Relaxed structures: Pn-3m Cu2O(110) on Fm-3m SrF2(110)

1 cell of Cu2O(110) on 1 of SrF2(110), with [001] along [1-10]; the film is strained by −3.7% and −3.7% in the plane and +6.0% along its normal. The learned potential PET-MAD placed the film on the substrate, for up to three pairs of terminations. DFT then relaxed up to 6 Å on each side of the interface, with the rest of the substrate held and the rest of the film rigid, and the same atoms of each slab alone.

The interface (32 Cu, 18 F, 16 O and 9 Sr atoms), relaxed in r2SCAN+rVV10:
75
Lattice="4.0827 0 0 0 5.7739 0 0 0 56" pbc="T T F"
F 2.042 1.354 6.968
F 2.042 4.419 6.96
Sr 0 0 7.096
Sr 2.04 2.887 8.92
F 0.001 1.447 9.008
F 0.001 4.326 9.006
Sr 4.082 0 11.044
F 2.042 1.446 11.01
F 2.042 4.326 11.009
F 0 1.444 13.065
Sr 2.041 2.887 13.065
F 0 4.33 13.065
Sr 0 0 15.107
F 2.041 1.444 15.107
F 2.041 4.33 15.107
F 0 1.444 17.148
Sr 2.041 2.887 17.148
F 0 4.33 17.148
F 2.044 1.438 19.177
F 2.047 4.332 19.184
Sr 0.003 5.773 19.193
F 0.001 1.462 21.211
Sr 2.048 2.884 21.203
F 0.015 4.365 21.266
F 2.036 1.441 23.204
F 2.1 4.335 23.21
Sr 4.07 0.085 23.306
Cu 1.928 3.325 24.795
O 3.179 5.627 25.746
Cu 0.08 4.156 26.248
Cu 0.156 1.237 26.301
O 1.237 2.705 26.38
Cu 2.36 5.618 27.419
Cu 2.423 2.714 27.776
O 1.687 5.594 29.149
Cu 0.553 1.25 29.238
O 3.532 2.707 29.241
Cu 0.555 4.162 29.247
Cu 2.549 2.709 30.779
Cu 2.547 5.596 30.78
Cu 0.509 1.263 32.369
O 1.625 2.71 32.368
Cu 0.509 4.156 32.367
O 3.471 5.596 32.369
Cu 2.547 2.709 33.959
Cu 2.549 5.596 33.959
Cu 0.509 1.269 35.546
O 3.471 2.709 35.548
Cu 0.509 4.15 35.548
O 1.625 5.597 35.548
Cu 2.549 2.709 37.138
Cu 2.547 5.596 37.138
Cu 0.509 1.263 38.727
O 1.625 2.71 38.727
Cu 0.509 4.156 38.725
O 3.471 5.596 38.727
Cu 2.547 2.709 40.317
Cu 2.549 5.596 40.317
Cu 0.509 1.269 41.904
O 3.471 2.709 41.906
Cu 0.509 4.15 41.906
O 1.625 5.597 41.906
Cu 2.549 2.709 43.496
Cu 2.547 5.596 43.496
Cu 0.52 1.264 45.082
O 1.634 2.716 45.078
Cu 0.52 4.169 45.074
O 3.465 5.603 45.072
Cu 2.415 5.595 46.586
Cu 2.58 2.712 46.669
Cu 0.645 1.382 48.059
Cu 0.644 4.039 48.069
O 3.521 2.711 48.226
O 1.603 5.597 48.269
Cu 3.294 5.599 49.062

The strained slab of Pn-3m Cu2O(110) alone (32 Cu and 16 O atoms), relaxed in r2SCAN+rVV10:
48
Lattice="4.0827 0 0 0 5.7739 0 0 0 38.4" pbc="T T F"
Cu 2.572 4.159 7.42
O 1.621 2.68 7.926
O 3.528 5.626 7.95
Cu 0.53 1.27 8.074
Cu 0.531 4.147 8.621
Cu 2.546 2.633 9.551
Cu 2.588 5.67 9.565
Cu 0.518 1.266 11.191
O 3.465 2.705 11.171
Cu 0.518 4.152 11.179
O 1.653 5.599 11.173
Cu 2.562 2.708 12.763
Cu 2.56 5.596 12.763
Cu 0.522 4.155 14.35
Cu 0.522 1.263 14.352
O 1.638 2.709 14.352
O 3.484 5.596 14.352
Cu 2.56 2.709 15.942
Cu 2.562 5.595 15.942
Cu 0.522 1.268 17.529
O 3.484 2.709 17.531
Cu 0.522 4.15 17.531
O 1.638 5.596 17.531
Cu 2.562 2.708 19.121
Cu 2.56 5.596 19.121
Cu 0.522 1.263 20.71
O 1.638 2.709 20.71
Cu 0.522 4.155 20.708
O 3.484 5.596 20.71
Cu 2.56 2.709 22.3
Cu 2.562 5.595 22.3
Cu 0.522 1.268 23.887
O 3.484 2.709 23.889
Cu 0.522 4.15 23.89
O 1.638 5.596 23.889
Cu 2.562 2.708 25.479
Cu 2.56 5.596 25.48
Cu 0.533 1.263 27.066
O 1.647 2.716 27.062
Cu 0.533 4.168 27.057
O 3.478 5.603 27.056
Cu 2.428 5.594 28.569
Cu 2.593 2.711 28.652
Cu 0.658 1.382 30.042
Cu 0.657 4.039 30.053
O 3.534 2.71 30.209
O 1.616 5.596 30.252
Cu 3.307 5.598 31.045
